Relaxed structures: Pm-3m VTc(111) on P63/mmc GaSe(0001)

3 cells of VTc(111) on 4 of GaSe(0001), with [11-2] along [11-20]; the film is strained by +2.2% and +2.2% in the plane and −1.7% along its normal. The learned potential PET-MAD placed the film on the substrate, for up to three pairs of terminations. DFT then relaxed up to 6 Å on each side of the interface, with the rest of the substrate held and the rest of the film rigid, and the same atoms of each slab alone.

The interface (24 Ga, 24 Se, 21 Tc and 21 V atoms), relaxed in r2SCAN+rVV10:
90
Lattice="7.515 0 0 -3.7575 6.5082 0 0 0 48" pbc="T T F"
Se -0.001 2.173 7.287
Se 3.756 2.173 7.287
Se -1.88 5.427 7.287
Se 1.878 5.427 7.287
Ga 1.877 1.087 8.45
Ga 5.634 1.087 8.45
Ga -0.002 4.341 8.45
Ga 3.755 4.341 8.45
Ga 1.88 1.084 10.89
Ga 5.637 1.084 10.89
Ga 0.001 4.339 10.89
Ga 3.759 4.339 10.89
Se 0 2.169 12.052
Se 3.758 2.169 12.052
Se -1.879 5.423 12.052
Se 1.879 5.423 12.052
Se 1.879 1.085 15.311
Se 5.636 1.085 15.311
Se 0 4.339 15.311
Se 3.757 4.339 15.311
Ga 0 2.169 16.471
Ga 3.758 2.169 16.471
Ga -1.879 5.423 16.471
Ga 1.879 5.423 16.471
Ga 0 2.169 18.904
Ga 3.758 2.169 18.904
Ga -1.879 5.423 18.904
Ga 1.879 5.423 18.904
Se 1.879 1.085 20.064
Se 5.636 1.085 20.064
Se 0 4.339 20.064
Se 3.757 4.339 20.064
Se 0 2.169 23.323
Se 3.758 2.169 23.323
Se -1.879 5.423 23.323
Se 1.879 5.423 23.323
Ga 1.878 1.1 24.474
Ga 5.648 1.078 24.53
Ga 0.009 4.33 24.454
Ga 3.747 4.331 24.462
Ga 1.81 1.234 26.925
Ga 0.233 4.239 26.876
Ga 3.648 4.303 26.9
Ga 5.488 1.288 27.074
Se -1.801 5.394 27.737
Se 1.978 5.499 28.352
Se -0.024 2.32 28.465
Se 3.467 2.288 28.517
Tc 5.469 1.323 29.995
Tc 1.676 3.457 30.131
Tc -2.104 5.692 30.166
V -0.852 3.5 30.845
V 2.902 1.255 30.882
V 2.962 5.653 30.851
Tc 0.413 1.31 31.707
Tc 4.189 3.479 31.695
Tc 0.434 5.653 31.692
V 5.435 1.306 32.46
V 1.675 3.479 32.5
V -2.086 5.64 32.565
Tc 2.93 1.307 33.368
Tc -0.828 3.48 33.358
Tc 2.93 5.643 33.367
V 0.419 1.31 34.193
V 4.179 3.468 34.189
V 0.428 5.645 34.191
Tc 5.435 1.306 35.04
Tc 1.677 3.474 35.053
Tc -2.079 5.645 35.058
V 2.93 1.305 35.913
V -0.828 3.474 35.913
V 2.93 5.644 35.913
Tc 0.425 1.304 36.775
Tc 4.182 3.473 36.775
Tc 0.425 5.642 36.775
V 5.434 1.304 37.595
V 1.676 3.473 37.595
V -2.081 5.643 37.595
Tc 2.93 1.303 38.466
Tc -0.827 3.473 38.466
Tc 2.93 5.642 38.466
V 0.426 1.306 39.376
V 4.184 3.475 39.376
V 0.426 5.644 39.376
Tc 5.437 1.302 40.051
Tc 1.679 3.472 40.051
Tc -2.078 5.641 40.051
V 2.935 1.306 40.777
V -0.823 3.475 40.777
V 2.935 5.645 40.777

The strained slab of Pm-3m VTc(111) alone (21 Tc and 21 V atoms), relaxed in r2SCAN+rVV10:
42
Lattice="7.515 0 0 -3.7575 6.5082 0 0 0 24" pbc="T T F"
Tc 5.441 1.314 6.678
Tc 1.684 3.483 6.678
Tc -2.074 5.652 6.678
V 2.937 1.316 7.394
V -0.82 3.485 7.394
V 2.937 5.655 7.394
Tc 0.434 1.318 8.144
Tc 4.191 3.488 8.144
Tc 0.434 5.657 8.144
V 5.44 1.313 8.962
V 1.683 3.483 8.962
V -2.075 5.652 8.962
Tc 2.936 1.314 9.843
Tc -0.822 3.483 9.843
Tc 2.936 5.652 9.843
V 0.429 1.311 10.702
V 4.187 3.481 10.702
V 0.429 5.65 10.702
Tc 5.44 1.312 11.554
Tc 1.683 3.482 11.554
Tc -2.075 5.651 11.554
V 2.935 1.312 12.412
V -0.823 3.482 12.412
V 2.935 5.651 12.412
Tc 0.43 1.311 13.274
Tc 4.187 3.481 13.274
Tc 0.43 5.65 13.274
V 5.439 1.312 14.094
V 1.681 3.481 14.094
V -2.076 5.65 14.094
Tc 2.935 1.311 14.965
Tc -0.822 3.48 14.965
Tc 2.935 5.65 14.965
V 0.431 1.313 15.875
V 4.189 3.482 15.875
V 0.431 5.652 15.875
Tc 5.442 1.31 16.55
Tc 1.685 3.479 16.55
Tc -2.073 5.649 16.55
V 2.94 1.313 17.276
V -0.818 3.483 17.276
V 2.94 5.652 17.276

The interface (24 Ga, 24 Se, 21 Tc and 21 V atoms), relaxed in r2SCAN+rVV10:
90
Lattice="7.515 0 0 -3.7575 6.5082 0 0 0 48" pbc="T T F"
Se -0.001 2.173 7.274
Se 3.756 2.173 7.274
Se -1.88 5.427 7.274
Se 1.878 5.427 7.274
Ga 1.877 1.087 8.437
Ga 5.634 1.087 8.437
Ga -0.002 4.341 8.437
Ga 3.755 4.341 8.437
Ga 1.88 1.084 10.878
Ga 5.637 1.084 10.878
Ga 0.001 4.339 10.878
Ga 3.759 4.339 10.878
Se 0 2.169 12.039
Se 3.758 2.169 12.039
Se -1.879 5.423 12.039
Se 1.879 5.423 12.039
Se 1.879 1.085 15.299
Se 5.636 1.085 15.299
Se 0 4.339 15.299
Se 3.757 4.339 15.299
Ga 0 2.169 16.458
Ga 3.758 2.169 16.458
Ga -1.879 5.423 16.458
Ga 1.879 5.423 16.458
Ga 0 2.169 18.892
Ga 3.758 2.169 18.892
Ga -1.879 5.423 18.892
Ga 1.879 5.423 18.892
Se 1.879 1.085 20.051
Se 5.636 1.085 20.051
Se 0 4.339 20.051
Se 3.757 4.339 20.051
Se 0 2.169 23.311
Se 3.758 2.169 23.311
Se -1.879 5.423 23.311
Se 1.879 5.423 23.311
Ga 1.873 1.084 24.455
Ga 5.638 1.077 24.456
Ga 0 4.338 24.509
Ga 3.758 4.344 24.457
Ga 1.772 0.967 26.891
Ga 5.853 1.007 26.885
Ga 3.779 4.476 26.897
Ga 0.072 4.294 27.076
Se 3.802 2.138 27.727
Se -1.971 5.345 28.449
Se 0.166 2.005 28.509
Se 1.993 5.566 28.471
V 0.09 4.293 29.956
V 3.844 2.133 30.186
V -3.665 6.474 30.172
Tc 1.358 2.146 30.868
Tc -2.404 4.284 30.854
Tc 1.327 6.474 30.859
V -1.165 2.146 31.66
V 2.587 4.288 31.66
V -1.143 6.467 31.66
Tc 3.852 2.132 32.547
Tc 0.093 4.303 32.465
Tc -3.664 6.468 32.522
V 1.341 2.135 33.379
V -2.404 4.303 33.376
V 1.346 6.464 33.378
Tc -1.154 2.132 34.199
Tc 2.594 4.302 34.2
Tc -1.16 6.463 34.199
V 0.094 4.301 35.032
V 3.851 2.132 35.052
V -3.663 6.47 35.051
Tc 1.346 2.13 35.913
Tc -2.411 4.299 35.913
Tc 1.346 6.468 35.913
V -1.159 2.13 36.772
V 2.598 4.299 36.772
V -1.159 6.468 36.772
Tc 3.852 2.129 37.609
Tc 0.094 4.298 37.609
Tc -3.663 6.468 37.609
V 1.347 2.131 38.5
V -2.41 4.3 38.5
V 1.347 6.47 38.5
Tc -1.157 2.127 39.329
Tc 2.6 4.296 39.329
Tc -1.157 6.466 39.329
V 3.854 2.128 40.066
V 0.096 4.298 40.066
V -3.661 6.467 40.066
Tc 1.349 2.114 40.774
Tc -2.409 4.283 40.774
Tc 1.349 6.453 40.774

The strained slab of Pm-3m VTc(111) alone (21 Tc and 21 V atoms), relaxed in r2SCAN+rVV10:
42
Lattice="7.515 0 0 -3.7575 6.5082 0 0 0 24" pbc="T T F"
V 3.854 2.133 6.688
V 0.097 4.303 6.688
V -3.661 6.472 6.688
Tc 1.347 2.129 7.399
Tc -2.41 4.299 7.399
Tc 1.347 6.468 7.399
V -1.157 2.131 8.091
V 2.601 4.3 8.091
V -1.157 6.47 8.091
Tc 3.852 2.129 9.009
Tc 0.094 4.298 9.009
Tc -3.663 6.468 9.009
V 1.348 2.131 9.853
V -2.41 4.3 9.853
V 1.348 6.469 9.853
Tc -1.159 2.127 10.702
Tc 2.598 4.296 10.702
Tc -1.159 6.466 10.702
V 3.851 2.128 11.56
V 0.094 4.298 11.56
V -3.664 6.467 11.56
Tc 1.346 2.127 12.416
Tc -2.411 4.296 12.416
Tc 1.346 6.466 12.416
V -1.159 2.127 13.274
V 2.598 4.296 13.274
V -1.159 6.466 13.274
Tc 3.851 2.126 14.111
Tc 0.094 4.296 14.111
Tc -3.664 6.465 14.111
V 1.347 2.128 15.002
V -2.41 4.298 15.002
V 1.347 6.467 15.002
Tc -1.158 2.124 15.831
Tc 2.6 4.294 15.831
Tc -1.158 6.463 15.831
V 3.854 2.126 16.569
V 0.096 4.295 16.569
V -3.661 6.465 16.569
Tc 1.348 2.111 17.277
Tc -2.409 4.281 17.277
Tc 1.348 6.45 17.277
